Relaxed structures: R-3m Ca2PI(0001) on Fm-3m Cs2SnCl6(110)

10 cells of Ca2PI(0001) on 2 of Cs2SnCl6(110), with [1-100] along [1-10]; the film is strained by −2.1% and −4.1% in the plane and +2.1% along its normal. The learned potential PET-MAD placed the film on the substrate, for up to three pairs of terminations. DFT then relaxed up to 6 Å on each side of the interface, with the rest of the substrate held and the rest of the film rigid, and the same atoms of each slab alone.

The interface (60 Ca, 60 Cl, 20 Cs, 30 I, 30 P and 10 Sn atoms), relaxed in r2SCAN+rVV10:
210
Lattice="7.2744 0 0 0 20.5751 0 0 0 56" pbc="T T F"
Cl 5.512 0.004 6.674
Cl 1.758 10.284 6.675
Cl 5.512 10.291 6.674
Cl 1.758 20.572 6.675
Sn 7.272 10.285 8.336
Sn 7.272 20.573 8.336
Cl 0.001 2.454 8.401
Cs 3.639 2.467 8.438
Cs 3.639 7.818 8.428
Cl 7.268 7.829 8.395
Cl 0.001 12.741 8.401
Cs 3.639 12.755 8.438
Cs 3.639 18.106 8.428
Cl 7.268 18.117 8.395
Cl 1.714 10.283 10.126
Cl 5.558 10.285 10.125
Cl 1.714 20.571 10.126
Cl 5.558 20.572 10.125
Cl 1.918 5.147 10.283
Cl 5.355 5.141 10.281
Cl 1.918 15.435 10.283
Cl 5.355 15.428 10.281
Cs 0.002 2.559 12.026
Cl 3.631 2.695 12.036
Sn 3.638 5.145 12.041
Cl 3.639 7.597 12.037
Cs 0.002 7.729 12.025
Cs 0.002 12.846 12.026
Cl 3.631 12.983 12.036
Sn 3.638 15.433 12.041
Cl 3.639 17.884 12.037
Cs 0.002 18.017 12.025
Cl 1.904 5.144 13.772
Cl 5.371 5.144 13.772
Cl 1.904 15.431 13.772
Cl 5.371 15.431 13.772
Cl 1.734 0 13.942
Cl 5.541 0 13.942
Cl 1.734 10.288 13.942
Cl 5.541 10.288 13.942
Sn 0 0 15.676
Cl 0 2.452 15.676
Cs 3.637 2.572 15.676
Cs 3.637 7.716 15.676
Cl 0 7.836 15.676
Sn 0 10.288 15.676
Cl 0 12.739 15.676
Cs 3.637 12.86 15.676
Cs 3.637 18.003 15.676
Cl 0 18.123 15.676
Cl 1.734 0 17.409
Cl 5.541 0 17.409
Cl 1.734 10.288 17.409
Cl 5.541 10.288 17.409
Cl 1.904 5.144 17.579
Cl 5.371 5.144 17.579
Cl 1.904 15.431 17.579
Cl 5.371 15.431 17.579
Cs 0.007 2.571 19.276
Cl 3.641 2.689 19.294
Sn 3.639 5.139 19.303
Cl 3.642 7.588 19.299
Cs 0.006 7.706 19.265
Cs 0.007 12.847 19.337
Cl 3.641 12.982 19.334
Sn 3.639 15.43 19.323
Cl 3.641 17.879 19.336
Cs 0.006 18.015 19.343
Cl 1.914 5.135 21.044
Cl 5.373 5.134 21.04
Cl 5.567 10.241 21.148
Cl 1.921 15.43 21.084
Cl 5.364 15.429 21.081
Cl 1.759 0.035 21.183
Cl 5.571 0.038 21.173
Cl 1.76 10.239 21.156
Cl 0.029 2.571 22.814
Cl 0.022 7.699 22.785
Sn 0.026 0.116 22.935
Cs 3.657 2.558 22.879
Cs 3.656 7.712 22.872
Sn 0.024 10.155 22.905
Cl 0.024 12.623 22.969
Cs 3.659 12.685 22.989
Cl 0.023 18.224 22.987
Cs 3.661 18.162 22.994
Cl 1.749 0.183 24.636
Cl 5.562 0.193 24.613
Cl 1.744 10.079 24.606
Cl 5.563 10.079 24.584
I 3.74 2.918 26.996
I 3.744 7.079 26.987
I 3.757 15.267 27.012
I 3.71 11.263 27.203
I 3.718 19.278 27.161
Ca 4.973 0.848 29.136
Ca 4.967 4.989 29.118
Ca 4.972 9.127 29.154
Ca 4.977 13.231 29.22
Ca 4.977 17.314 29.208
Ca 1.572 2.916 29.276
Ca 1.575 7.06 29.28
Ca 1.584 15.271 29.336
Ca 1.549 19.375 29.337
Ca 1.542 11.171 29.358
P 6.324 2.928 30.539
P 6.326 7.043 30.542
P 6.317 11.158 30.624
P 6.341 15.275 30.606
P 6.32 19.39 30.606
P 2.681 4.986 30.744
P 2.682 0.876 30.773
P 2.68 9.093 30.787
P 2.678 13.226 30.828
P 2.68 17.324 30.817
Ca 0.225 0.886 32.083
Ca 3.957 2.934 32.125
Ca 0.227 4.984 32.054
Ca 3.957 7.034 32.13
Ca 0.224 9.082 32.093
Ca 0.227 13.217 32.127
Ca 0.229 17.336 32.118
Ca 3.942 11.149 32.172
Ca 3.956 15.276 32.184
Ca 3.946 19.399 32.161
I 5.131 0.871 34.443
I 1.494 2.929 34.443
I 5.131 4.986 34.443
I 1.494 7.044 34.443
I 5.131 9.101 34.443
I 1.494 11.159 34.443
I 5.131 13.216 34.443
I 1.494 15.274 34.443
I 5.131 17.331 34.443
I 1.494 19.389 34.443
Ca 2.699 0.871 36.758
Ca 6.336 2.929 36.758
Ca 2.699 4.986 36.758
Ca 6.336 7.044 36.758
Ca 2.699 9.101 36.758
Ca 6.336 11.159 36.758
Ca 2.699 13.216 36.758
Ca 6.336 15.274 36.758
Ca 2.699 17.331 36.758
Ca 6.336 19.389 36.758
P 0.282 0.87 38.21
P 3.919 2.928 38.21
P 0.282 4.985 38.21
P 3.919 7.043 38.21
P 0.282 9.1 38.21
P 3.919 11.158 38.21
P 0.282 13.215 38.21
P 3.919 15.273 38.21
P 0.282 17.33 38.21
P 3.919 19.388 38.21
Ca 5.14 0.871 39.66
Ca 1.503 2.928 39.66
Ca 5.14 4.986 39.66
Ca 1.503 7.043 39.66
Ca 5.14 9.101 39.66
Ca 1.503 11.158 39.66
Ca 5.14 13.216 39.66
Ca 1.503 15.273 39.66
Ca 5.14 17.331 39.66
Ca 1.503 19.388 39.66
I 2.706 0.871 41.976
I 6.343 2.929 41.976
I 2.706 4.986 41.976
I 6.343 7.044 41.976
I 2.706 9.101 41.976
I 6.343 11.159 41.976
I 2.706 13.216 41.976
I 6.343 15.274 41.976
I 2.706 17.331 41.976
I 6.343 19.389 41.976
Ca 3.873 2.925 44.24
Ca 3.873 7.04 44.24
Ca 3.873 11.155 44.24
Ca 3.873 15.27 44.24
Ca 3.873 19.385 44.24
Ca 0.344 0.868 44.308
Ca 0.344 4.984 44.308
Ca 0.344 9.098 44.308
Ca 0.344 13.214 44.308
Ca 0.344 17.329 44.308
P 5.149 0.866 45.609
P 5.149 4.981 45.609
P 5.149 9.096 45.609
P 5.149 13.211 45.609
P 5.149 17.326 45.609
P 1.511 2.926 45.829
P 1.511 7.041 45.829
P 1.511 11.156 45.829
P 1.511 15.271 45.829
P 1.511 19.386 45.829
Ca 6.264 2.923 47.095
Ca 6.264 7.038 47.095
Ca 6.264 11.153 47.095
Ca 6.264 15.268 47.095
Ca 6.264 19.383 47.095
Ca 2.874 0.869 47.253
Ca 2.874 4.984 47.253
Ca 2.874 9.099 47.253
Ca 2.874 13.214 47.253
Ca 2.874 17.329 47.253
I 4.097 2.929 49.349
I 4.097 7.044 49.349
I 4.097 11.159 49.349
I 4.097 15.274 49.349
I 4.097 19.389 49.349

The strained slab of R-3m Ca2PI(0001) alone (60 Ca, 30 I and 30 P atoms), relaxed in r2SCAN+rVV10:
120
Lattice="7.2744 0 0 0 20.5751 0 0 0 35.84" pbc="T T F"
I 3.74 2.925 6.77
I 3.74 7.039 6.769
I 3.741 11.155 6.77
I 3.739 15.27 6.77
I 3.74 19.383 6.77
Ca 4.971 0.866 8.882
Ca 4.971 4.982 8.882
Ca 4.971 9.097 8.882
Ca 4.971 13.212 8.882
Ca 4.971 17.326 8.882
Ca 1.588 2.923 9.045
Ca 1.588 7.038 9.045
Ca 1.588 11.153 9.046
Ca 1.587 15.268 9.046
Ca 1.588 19.383 9.046
P 6.336 2.924 10.293
P 6.336 7.039 10.293
P 6.336 11.154 10.293
P 6.336 15.269 10.293
P 6.336 19.384 10.293
P 2.693 0.866 10.518
P 2.693 4.981 10.518
P 2.693 9.096 10.518
P 2.693 13.211 10.519
P 2.693 17.326 10.519
Ca 0.233 0.866 11.809
Ca 0.234 4.981 11.809
Ca 0.233 9.096 11.809
Ca 0.233 13.211 11.809
Ca 0.233 17.326 11.809
Ca 3.969 2.923 11.876
Ca 3.969 7.038 11.876
Ca 3.969 11.153 11.876
Ca 3.969 15.268 11.876
Ca 3.969 19.383 11.876
I 5.146 0.864 14.156
I 1.509 2.922 14.156
I 5.146 4.979 14.156
I 1.509 7.037 14.156
I 5.146 9.094 14.156
I 1.509 11.152 14.156
I 5.146 13.209 14.156
I 1.509 15.267 14.156
I 5.146 17.324 14.156
I 1.509 19.382 14.156
Ca 2.713 0.864 16.471
Ca 6.351 2.922 16.471
Ca 2.713 4.979 16.471
Ca 6.351 7.037 16.471
Ca 2.713 9.094 16.471
Ca 6.351 11.152 16.471
Ca 2.713 13.209 16.471
Ca 6.351 15.267 16.471
Ca 2.713 17.325 16.471
Ca 6.351 19.382 16.471
P 0.297 0.863 17.922
P 3.934 2.921 17.922
P 0.297 4.978 17.922
P 3.934 7.036 17.922
P 0.297 9.094 17.922
P 3.934 11.151 17.922
P 0.297 13.209 17.922
P 3.934 15.266 17.922
P 0.297 17.323 17.922
P 3.934 19.381 17.922
Ca 5.155 0.864 19.373
Ca 1.518 2.921 19.373
Ca 5.155 4.979 19.373
Ca 1.518 7.037 19.373
Ca 5.155 9.094 19.373
Ca 1.518 11.152 19.373
Ca 5.155 13.209 19.373
Ca 1.518 15.267 19.373
Ca 5.155 17.324 19.373
Ca 1.518 19.382 19.373
I 2.721 0.864 21.689
I 6.358 2.922 21.689
I 2.721 4.979 21.689
I 6.358 7.037 21.689
I 2.721 9.094 21.689
I 6.358 11.152 21.689
I 2.721 13.209 21.689
I 6.358 15.267 21.689
I 2.721 17.324 21.689
I 6.358 19.382 21.689
Ca 0.359 0.862 24.021
Ca 3.888 2.918 23.953
Ca 0.359 4.977 24.021
Ca 3.888 7.033 23.953
Ca 0.359 9.092 24.021
Ca 3.888 11.148 23.953
Ca 0.359 13.207 24.021
Ca 3.888 15.263 23.953
Ca 0.359 17.322 24.021
Ca 3.888 19.378 23.953
P 5.164 0.859 25.322
P 5.164 4.974 25.322
P 5.164 9.089 25.322
P 5.164 13.204 25.322
P 5.164 17.32 25.322
P 1.526 2.919 25.541
P 1.526 7.034 25.541
P 1.526 11.149 25.541
P 1.526 15.264 25.541
P 1.526 19.379 25.541
Ca 6.278 2.916 26.807
Ca 6.278 7.031 26.807
Ca 6.278 11.146 26.807
Ca 6.278 15.261 26.807
Ca 6.278 19.376 26.807
Ca 2.889 0.862 26.965
Ca 2.889 4.977 26.965
Ca 2.889 9.092 26.965
Ca 2.889 13.207 26.965
Ca 2.889 17.322 26.965
I 4.112 2.922 29.061
I 4.112 7.037 29.061
I 4.112 11.152 29.061
I 4.112 15.267 29.061
I 4.112 19.382 29.061
